Relaxed surfaces of CuGaBAgS4 (P2221)

Miller indices refer to the conventional cell with roughly a = 5.4 Å, b = 9.5 Å, c = 5.4 Å. A slab's termination, or an adsorbate's site, needn't be the most stable one. Unless it was free, the lattice is the bulk crystal's, which may come from another functional.

A (101) slab (6 Ag, 6 B, 6 Cu, 6 Ga and 24 S atoms), relaxed in r2SCAN+rVV10 with the first 16 atoms held:
48
Lattice="7.5959 0 0 0 9.6015 0 0 0 24.4845" pbc="T T F"
S 5.114 4.801 10.99
S 1.059 0 11.232
S 4.758 0 11.325
Ga 2.908 1.334 11.278
Cu 6.706 1.263 11.278
Ag 2.908 5.903 11.278
B 6.706 5.892 11.278
S 0.703 4.801 11.566
S 6.587 7.037 12.853
S 2.469 2.565 13.153
S 6.907 2.565 13.194
B 0.89 3.709 13.174
Ag 4.688 3.699 13.174
Cu 0.89 8.339 13.174
Ga 4.688 8.267 13.174
S 2.789 7.037 13.494
S 1.723 5.143 6.819
S 4.82 9.443 7.205
S 1.027 0.03 7.562
Ag 7.031 5.657 7.575
S 4.685 4.66 7.722
B 3.046 5.629 7.908
Ga 6.556 0.824 8.023
Cu 3.076 0.937 8.045
Ag 1.174 3.936 9.025
S 3.098 7.075 9.08
Cu 5.021 8.457 9.268
S 6.569 2.628 9.367
B 4.954 3.709 9.386
Ga 1.135 8.255 9.368
S 3.299 2.651 9.477
S 6.827 7.027 9.691
S 1.052 4.827 14.768
S 4.637 0.052 14.968
S 0.84 0.061 15.102
Ga 6.53 1.34 15.105
B 2.677 5.855 15.062
Cu 2.753 1.406 15.192
S 4.311 4.801 15.349
Ag 6.515 6.123 15.348
B 4.261 3.307 16.454
Ga 0.62 7.925 16.509
Cu 4.63 7.983 16.49
S 2.598 6.838 16.714
Ag 0.669 3.404 16.787
S 5.941 2.576 16.941
S 2.892 2.466 17.218
S 6.436 7.301 17.588

A (011) slab (6 Ag, 6 B, 6 Cu, 6 Ga and 24 S atoms), relaxed in r2SCAN+rVV10 with the first 16 atoms held:
48
Lattice="5.5375 0 0 0 10.9189 0 0 0 27.4641" pbc="T T F"
S 4.373 3.604 11.772
S 1.165 8.775 11.928
B 0 5.119 12.164
Ga 2.769 10.365 12.28
S 1.452 1.238 12.788
S 4.574 6.697 12.788
Ga 2.769 3.03 13.295
B 0 8.276 13.411
S 1.165 4.62 13.647
S 4.373 9.79 13.804
Cu 0 0.747 14.532
Ag 2.769 6.347 14.456
S 4.085 2.476 15.074
S 0.964 7.935 15.074
Cu 0 4.205 15.616
Ag 2.769 9.523 15.692
S 4.325 1.346 7.189
S 1.369 5.972 7.496
S 4.549 4.271 8.1
S 1.474 9.68 8.098
B 5.25 2.573 8.184
Ga 2.468 7.702 8.27
Ga 2.809 0.51 8.633
B 0.07 5.71 8.834
S 4.533 7.404 9.064
S 1.195 2.155 9.197
Ag 2.811 3.945 9.845
Cu 0.079 9.271 9.929
S 4.072 0.006 10.488
S 0.968 5.476 10.552
Ag 2.891 7.109 10.95
Cu 5.516 1.702 11.095
S 4.365 6.075 16.345
S 1.15 0.326 16.489
B 5.534 7.568 16.722
Ga 2.77 1.894 16.848
S 1.501 3.729 17.286
S 4.574 9.139 17.429
Ga 2.874 5.431 17.987
B 0.069 10.736 18.038
S 1.257 7.09 18.168
S 4.417 1.399 18.382
Cu 5.285 3.488 18.636
Ag 2.63 9.058 18.891
Cu 5.429 5.962 19.361
Ag 2.635 0.794 19.808
S 0.705 10.383 19.78
S 3.817 4.703 19.897
